Relaxed surfaces of ZnNiTe3O8 (C2)

Miller indices refer to the conventional cell with roughly a = 12.5 Å, b = 5.2 Å, c = 11.6 Å, beta = 98.7°. A slab's termination, or an adsorbate's site, needn't be the most stable one. Unless it was free, the lattice is the bulk crystal's, which may come from another functional.

A (111) slab (8 Ni, 64 O, 24 Te and 8 Zn atoms), relaxed in r2SCAN with the first 52 atoms held:
104
Lattice="13.5433 0 0 -6.4204 12.7387 0 0 0 22.178" pbc="T T F"
O 1.246 10.745 5.876
O 8.018 10.745 5.876
Te -0.325 12.043 5.852
Te 6.446 12.043 5.852
O 0.489 0.765 6.044
O 4.52 0.775 5.993
O 7.261 0.765 6.044
O 11.292 0.775 5.993
Zn 2.37 0.685 6.351
Zn 9.141 0.685 6.351
O -3.422 9.159 6.45
O 3.349 9.159 6.45
O 2.459 5.341 6.582
O 9.231 5.341 6.582
Ni 2.897 7.168 6.712
Ni 9.668 7.168 6.713
O 2.922 2.528 6.817
O 9.693 2.528 6.817
Te 4.808 2.375 7.088
Te 11.58 2.375 7.088
Te -4.593 10.279 7.498
Te 2.179 10.279 7.498
O -3.606 11.908 7.451
O 3.165 11.908 7.451
O -0.642 11.573 7.645
O 6.13 11.573 7.645
O 1.35 7.789 7.654
O 8.122 7.789 7.654
Te -1.516 8.932 7.668
Te 5.256 8.932 7.668
O -2.256 7.182 7.789
O 4.516 7.182 7.789
Te 2.297 4.298 8.122
Te 9.069 4.298 8.122
O 4.196 4.119 8.399
O 10.967 4.119 8.399
O 4.67 1.417 8.71
O 11.442 1.417 8.71
Zn -2.144 12.183 8.838
Zn 4.628 12.183 8.838
O -2.714 9.791 8.877
O 4.058 9.791 8.877
O 2.56 5.819 9.333
O 9.332 5.819 9.333
O -0.112 5.941 9.267
O 6.659 5.941 9.267
O -0.444 8.748 9.319
O 6.328 8.748 9.319
Ni -2.128 5.971 9.377
Ni 4.644 5.971 9.377
Te 1.121 7.349 9.463
Te 7.893 7.349 9.463
Te 1.304 1.38 10.114
Te 8.078 1.38 10.106
Zn 4.467 2.736 10.278
Zn 11.239 2.737 10.277
O 2.482 2.812 10.32
O 9.253 2.814 10.322
O -3.611 12.688 10.256
O 3.165 12.695 10.253
O -0.191 2.827 10.387
O 6.579 2.829 10.382
Ni -1.876 9.359 10.748
Ni 4.891 9.356 10.748
O -1.434 11.497 10.72
O 5.336 11.501 10.722
O -2.353 7.357 10.893
O 4.416 7.356 10.894
O -1.803 4.669 11.102
O 4.968 4.668 11.104
Te 0.071 4.384 11.597
Te 6.844 4.383 11.593
O 4.524 1.425 11.816
O 11.295 1.432 11.82
O 1.071 0.893 11.915
O 7.833 0.883 11.902
Te -2.618 12.42 11.935
Te 4.153 12.427 11.936
O -3.402 9.875 11.985
O 3.372 9.875 11.987
Te 0.505 11.088 12.132
Te 7.274 11.092 12.125
O -0.497 9.469 12.224
O 6.281 9.466 12.21
Te -2.476 6.363 12.48
Te 4.299 6.362 12.482
Zn -0.551 1.517 12.792
Zn 6.222 1.517 12.788
O -0.576 6.201 12.778
O 6.198 6.202 12.78
O -0.279 3.379 13.128
O 6.498 3.376 13.125
O -0.663 12.228 13.14
O 6.105 12.228 13.14
Ni -0.107 8.003 13.382
Ni 6.668 8.007 13.381
O 1.829 7.922 13.476
O 8.603 7.921 13.476
O -2.17 7.901 13.653
O 4.606 7.904 13.651
O -5.332 10.666 13.746
Te -3.766 9.36 13.759
Te 3.007 9.358 13.761
O 1.448 10.671 13.752
